Relaxed structures: I4/mmm In(101) on Pnma LaRhO3(110)

6 cells of In(101) on 1 of LaRhO3(110), with [1-3-1] along [001]; the film is strained by −2.2% and −3.9% in the plane and +5.0% along its normal. The learned potential PET-MAD placed the film on the substrate, for up to three pairs of terminations. DFT then relaxed up to 6 Å on each side of the interface, with the rest of the substrate held and the rest of the film rigid, and the same atoms of each slab alone.

The interface (In30La20O60Rh20), relaxed in r2SCAN+rVV10:
130
Lattice="5.5137 0 0 0 9.7387 0 0 0 50.4" pbc="T T F"
O 1.539 5.68 7.461
Rh 0.21 6.913 7.458
O 0.368 8.795 7.626
La 5.509 3.323 7.847
O 4.051 1.091 8.067
O 1.341 1.518 8.054
O 3.324 3.775 8.107
La 2.811 8.91 8.245
O 4.046 6.736 8.346
Rh 0.072 0.422 9.084
Rh 2.7 5.397 9.059
O 1.062 4.32 9.74
La 2.741 2.343 9.936
O 2.105 7.171 10.039
O 1.748 0.129 10.268
O 5.099 2.085 10.253
O 4.41 8.938 10.296
La 5.365 6.788 10.527
O 3.853 4.762 10.703
Rh 0.015 3.713 11.408
Rh 2.739 8.556 11.409
O 1.68 2.713 12.098
La 0.083 0.633 12.28
O 0.537 5.375 12.455
O 3.834 7.25 12.562
O 1.078 8.216 12.56
O 3.294 0.352 12.667
La 2.84 5.094 12.842
O 4.436 3.012 13.021
Rh 2.757 2.023 13.718
Rh 0 6.893 13.718
O 1.078 1.034 14.416
La 2.674 8.691 14.595
O 2.22 3.695 14.77
O 4.436 5.569 14.877
O 1.679 6.535 14.875
O 4.977 8.41 14.982
La 5.431 3.414 15.157
O 3.834 1.332 15.335
Rh 0 0.343 16.033
Rh 2.757 5.212 16.033
O 1.679 9.093 16.731
La 0.083 7.011 16.91
O 0.537 2.014 17.085
O 3.834 3.889 17.191
O 1.078 4.855 17.19
O 3.294 6.73 17.296
La 2.84 1.734 17.472
O 4.436 9.39 17.65
Rh 0 3.532 18.348
Rh 2.757 8.401 18.348
O 1.078 7.412 19.046
La 2.674 5.33 19.225
O 2.22 0.334 19.4
O 4.436 2.209 19.506
O 1.679 3.175 19.505
O 4.977 5.05 19.611
La 5.431 0.053 19.787
O 3.834 7.71 19.965
Rh 2.757 1.852 20.663
Rh 0 6.721 20.663
O 1.679 5.732 21.361
La 0.083 3.65 21.54
O 0.537 8.392 21.715
O 3.834 0.529 21.821
O 1.078 1.495 21.82
O 3.294 3.369 21.926
La 2.84 8.112 22.101
O 4.436 6.03 22.28
Rh 0 0.172 22.978
Rh 2.757 5.041 22.978
O 1.078 4.052 23.676
La 2.674 1.97 23.854
O 2.22 6.712 24.029
O 4.436 8.587 24.136
O 1.679 9.553 24.134
O 4.982 1.706 24.232
La 5.421 6.408 24.444
O 3.822 4.378 24.637
Rh 0.003 3.376 25.281
Rh 2.754 8.23 25.251
O 1.655 2.373 26.009
La 0.1 0.317 26.152
O 3.308 0.05 26.446
O 1.056 7.896 26.394
O 0.583 4.941 26.462
O 3.8 6.911 26.455
O 4.447 2.688 26.903
La 2.883 4.767 26.898
Rh 2.776 1.664 27.603
Rh 0.026 6.557 27.613
La 2.659 8.334 28.281
O 1.176 0.687 28.397
O 1.645 6.203 28.74
La 0.086 3.196 28.807
O 4.492 5.283 28.766
O 2.424 3.188 28.867
O 4.928 8.019 28.865
O 3.953 1.039 29.15
In 0.095 9.583 30.186
In 4.415 6.436 30.595
In 2.904 2.008 30.791
Rh 1.602 6.828 30.85
In 2.755 8.932 31.976
In 2.155 4.596 32.056
In 0.096 2.142 32.299
In 0.52 7.145 33.275
In 1.307 0.575 34.5
In 3.439 2.834 34.547
In 3.366 6.093 34.711
In 4.116 9.143 34.651
In 0.597 4.386 34.774
In 4.191 1.43 37.461
In 1.434 3.053 37.461
In 4.191 4.676 37.461
In 1.434 6.299 37.461
In 4.191 7.922 37.461
In 1.434 9.545 37.461
In 2.342 1.404 40.256
In 5.098 3.027 40.256
In 2.342 4.65 40.256
In 5.098 6.274 40.256
In 2.342 7.897 40.256
In 5.098 9.52 40.256
In 0.487 1.396 43.046
In 3.244 3.019 43.046
In 0.487 4.642 43.046
In 3.244 6.266 43.046
In 0.487 7.889 43.046
In 3.244 9.512 43.046

The strained slab of I4/mmm In(101) alone (In30), relaxed in r2SCAN+rVV10:
30
Lattice="5.5137 0 0 0 9.7387 0 0 0 25.6" pbc="T T F"
In 2.423 1.437 7.075
In 5.18 3.06 7.077
In 2.424 4.683 7.078
In 5.181 6.306 7.08
In 2.424 7.929 7.079
In 5.18 9.553 7.073
In 0.644 1.417 9.953
In 3.4 3.037 9.953
In 0.642 4.663 9.956
In 3.399 6.284 9.957
In 0.643 7.911 9.955
In 3.401 9.531 9.952
In 4.235 1.399 12.804
In 1.478 3.022 12.804
In 4.235 4.645 12.804
In 1.478 6.268 12.804
In 4.235 7.891 12.804
In 1.478 9.514 12.804
In 2.385 1.373 15.6
In 5.142 2.997 15.6
In 2.385 4.62 15.6
In 5.142 6.243 15.6
In 2.385 7.866 15.6
In 5.142 9.489 15.6
In 0.531 1.365 18.39
In 3.288 2.988 18.39
In 0.531 4.612 18.39
In 3.288 6.235 18.39
In 0.531 7.858 18.39
In 3.288 9.481 18.39
